Relaxed structures: amorphous Si72K28 oxide

A learned potential made each cell by melting and quenching, and DFT then relaxed it at 0 K.

A cell of the glass, with its volume free (K10O59Si27), relaxed in r2SCAN+rVV10:
96
Lattice="11.4097 0 0 0 11.4097 0 0 0 11.4097" pbc="T T T"
O 6.792 0.566 0.018
O 9.95 7.867 0.367
O 1.495 8.561 0.47
O 6.696 3.208 0.597
O 7.326 7.493 0.776
O 11.067 1.977 0.924
K 9.774 4.713 0.869
Si 1.588 10.113 0.852
Si 5.45 4.058 1.148
O 0.859 6.072 1.177
Si 5.866 6.961 1.213
Si 8.707 8.077 1.323
O 0.249 10.798 1.465
O 8.408 9.652 1.55
O 6.057 5.439 1.772
Si 11.034 0.782 2.032
O 2.741 10.314 1.98
K 5.656 11.276 2.193
O 9.483 0.472 2.412
O 4.783 3.244 2.41
O 5.251 7.844 2.42
O 2.908 6.723 2.712
O 9.163 7.302 2.683
Si 1.329 6.275 2.77
Si 8.932 10.441 2.867
O 0.465 7.648 3.16
O 0.346 1.214 3.42
Si 4.098 7.447 3.585
Si 10.378 7.942 3.629
O 10.096 9.545 3.558
Si 2.739 10.203 3.611
O 1.022 5.075 3.716
O 7.653 10.557 3.835
Si 5.11 2.97 3.971
O 3.633 0.074 4.091
O 3.479 8.883 4.073
O 6.316 1.874 4.27
O 1.289 10.348 4.322
K 7.368 6.121 4.45
Si 0.576 0.333 4.809
O 3.758 2.552 4.779
O 4.672 6.679 4.822
O 5.861 4.115 4.856
O 10.019 7.264 5.028
K 11.034 3.545 5.1
Si 3.329 1.082 5.339
O 8.476 3.503 5.294
Si 7.02 2.965 5.395
Si 7.625 10.52 5.473
O 1.737 1.156 5.615
O 10.668 0.162 5.661
K 2.81 4.944 5.796
O 8.386 9.175 5.943
O 6.066 10.428 5.876
O 8.292 0.474 6.012
Si 9.3 7.868 6.374
O 4.103 0.602 6.665
O 6.463 2.62 6.909
Si 9.658 0.759 6.992
O 8.383 6.782 7.021
O 10.659 8.453 7.125
Si 5.176 10.85 7.196
O 10.826 1.942 7.291
K 5.783 7.219 7.256
O 1.468 3.596 7.737
O 4.593 9.607 7.953
O 9.74 10.83 7.952
O 8.627 1.61 8.101
Si 7.033 1.699 8.129
K 8.925 4.453 8.093
O 6.216 0.292 8.162
Si 0.554 2.474 8.333
K 2.538 8.083 8.323
Si 10.516 9.503 8.339
K 3.915 2.965 8.737
O 1.441 1.131 8.837
O 4.403 5.648 8.94
O 0.601 9.937 8.874
O 9.642 8.695 9.443
O 6.672 2.483 9.521
Si 0.875 11.315 9.717
O 11.143 2.883 9.761
K 7.057 9.852 9.995
O 9.198 5.996 10.068
O 0.26 7.075 10.104
Si 10.035 7.294 10.232
O 10.83 0.35 10.337
Si 4.136 5.843 10.471
O 2.64 6.445 10.702
Si 10.427 1.862 10.799
O 1.932 10.948 10.902
Si 7.233 2.006 11.011
O 8.878 2.247 10.989
O 5.053 6.981 11.241
O 4.37 4.456 11.404
Si 1.303 7.03 11.351

A cell of the glass, with its volume free (K10O61Si28), relaxed in r2SCAN+rVV10:
99
Lattice="11.5607 0 0 0 11.5607 0 0 0 11.5607" pbc="T T T"
O 0.521 3.148 0.045
Si 3.752 2.126 0.109
O 7.935 1.059 0.224
O 6.938 10.141 0.423
O 3.209 5.699 0.563
Si 8.745 2.36 0.715
O 4.616 0.862 0.787
O 9.585 5.667 0.875
O 7.079 5.639 1.011
Si 10.177 9.741 0.96
Si 1.267 10.97 0.978
O 9.614 8.228 1.061
Si 7.653 11.298 1.175
O 0.768 0.883 1.368
Si 1.199 2.43 1.355
O 2.789 2.631 1.412
K 0.775 5.811 1.368
O 7.847 3.451 1.474
O 0.136 9.921 1.52
O 9.147 10.73 1.71
O 2.686 10.817 1.703
O 9.892 1.91 1.779
Si 8.442 4.973 1.889
Si 4.274 11.302 1.956
K 6.919 8.258 2.268
O 4.93 9.911 2.293
K 5.153 4.187 2.463
O 7.093 0.395 2.596
O 0.499 3.123 2.663
O 9.691 4.275 2.936
Si 10.459 2.879 2.952
O 7.963 5.912 3.182
O 4.534 0.685 3.347
Si 6.098 0.886 3.782
O 10.931 8.941 4.073
O 6.408 2.439 4.196
O 10.271 2.002 4.314
K 9.175 10.854 4.321
K 3.029 9.904 4.558
Si 7.871 5.926 4.768
O 7.042 7.327 5.038
O 6.518 0.056 5.096
O 6.941 4.719 5.288
O 9.246 6.015 5.643
Si 11.368 8.869 5.554
Si 6.827 3.112 5.662
Si 9.907 2.198 5.874
O 1.102 7.894 5.923
O 8.389 2.674 6.043
O 0.31 10.387 6.119
O 7.306 9.606 6.372
O 11.028 3.189 6.511
Si 6.887 8.063 6.478
O 10.091 0.73 6.615
O 10.169 8.373 6.587
Si 6.392 10.984 6.592
O 4.821 10.428 6.689
O 5.835 2.909 6.848
Si 9.458 6.97 6.951
O 5.371 7.896 7.009
Si 11.442 11.524 7.173
O 0.952 1.197 7.395
Si 1.831 7.713 7.36
O 2.956 8.848 7.423
O 2.484 6.224 7.514
O 7.94 7.312 7.488
Si 0.528 2.766 7.672
O 1.854 3.686 7.712
Si 4.527 9.162 7.736
O 6.854 0.217 7.842
K 5.713 5.277 7.969
O 10.305 6.211 8.095
K 4.189 1.292 8.246
Si 2.192 5.021 8.59
O 0.755 7.883 8.581
O 11.241 10.776 8.593
K 7.737 2.336 8.917
O 11.265 2.993 9.036
Si 11.414 6.667 9.188
O 4.956 9.389 9.205
O 3.474 4.806 9.513
O 0.892 5.455 9.474
K 7.573 9.787 9.553
O 7.432 4.63 9.909
Si 11.355 10.995 10.184
O 2.914 1.716 10.422
O 10.947 0.944 10.513
Si 11.009 2.544 10.553
O 10.725 7.088 10.572
O 5.395 6.061 10.69
O 8.012 7.108 10.753
Si 7.004 5.731 10.928
O 10.226 10.062 10.901
O 1.23 10.705 10.909
O 9.518 2.998 10.988
Si 4.127 5.034 11.037
O 4.681 3.507 11.456
K 4.462 8.606 11.519
Si 9.422 7.016 11.55

A cell of the glass, with its volume free (K10O59Si27), relaxed in r2SCAN+rVV10:
96
Lattice="11.5086 0 0 0 11.5086 0 0 0 11.5086" pbc="T T T"
O 2.476 5.473 0.045
O 4.109 1.23 0.194
O 0.79 3.41 0.186
Si 1.58 10.904 0.163
O 0.078 10.385 0.692
Si 3.803 6.017 0.896
K 5.478 8.905 0.876
Si 10.308 11.311 1.13
O 10.954 1.321 1.315
O 8.202 8.573 1.311
O 6.553 3.169 1.498
K 8.945 6.23 1.612
O 2.399 11.282 1.569
Si 3.591 0.867 1.683
O 4.426 4.729 1.695
O 3.403 7.24 1.798
O 4.885 0.228 2.4
O 9.592 10.675 2.411
O 3.069 2.192 2.46
Si 5.744 4.199 2.54
Si 8.406 9.514 2.54
K 1.405 9 2.756
O 7 10.316 2.805
O 6.757 5.301 3.022
O 10.965 7.267 3.516
Si 5.722 10.943 3.526
O 5.125 3.212 3.713
K 1.821 6.002 3.766
O 4.78 9.648 3.931
Si 3.645 2.586 3.95
O 8.729 8.707 3.951
K 6.43 7.348 4.51
Si 10.16 8.148 4.548
O 2.74 3.749 4.717
O 6.145 0.329 4.758
K 8.418 4.193 4.794
O 3.481 1.276 4.865
O 2.49 10.552 4.902
Si 3.66 9.466 5.097
O 10.978 9.496 5.062
O 2.978 7.95 5.202
Si 2.198 0.408 5.847
O 1.347 1.872 5.887
O 8.051 1.914 5.907
O 9.776 7.369 5.966
Si 6.808 0.981 6.088
Si 2.143 3.267 6.178
O 7.088 5.355 6.504
O 4.429 9.266 6.523
O 4.736 6.549 6.594
Si 11.13 10.104 6.565
O 0.801 11.169 6.585
K 10.467 1.806 6.802
O 1.141 4.366 6.756
Si 3.659 7.756 6.779
O 5.599 1.763 6.879
O 3.215 0.345 7.149
O 9.723 10.797 7.091
O 7.115 11.188 7.069
O 3.326 2.994 7.262
Si 6.138 6.224 7.373
Si 4.148 1.616 7.534
Si 10.417 7.464 7.455
O 11.262 8.857 7.606
O 6.762 7.743 7.685
O 11.506 6.365 7.808
O 10.325 3.973 8.045
Si 0.159 4.764 8.039
Si 8.389 10.945 8.005
K 7.75 3.489 8.143
O 2.856 7.767 8.097
O 9.252 7.389 8.59
O 5.862 5.593 8.885
Si 7.816 8.08 8.864
O 8.61 0.747 8.973
O 8.057 9.678 8.967
K 4.002 10.07 8.977
O 4.367 1.328 9.123
O 1.06 4.748 9.428
K 1.26 7.672 9.955
O 7.154 7.457 10.23
O 10.525 1.979 10.32
O 2.995 3.219 10.296
Si 9.074 1.265 10.433
Si 4.225 2.223 10.448
Si 6.262 6.085 10.373
O 5.576 3.094 10.53
Si 1.839 4.236 10.732
O 2.342 9.833 10.847
O 8.043 2.401 10.948
O 1.29 0.871 10.984
O 7.221 4.948 11.092
O 4.972 6.424 11.28
O 9.198 0.002 11.445
Si 0.167 1.937 11.473
Si 6.861 3.38 11.451
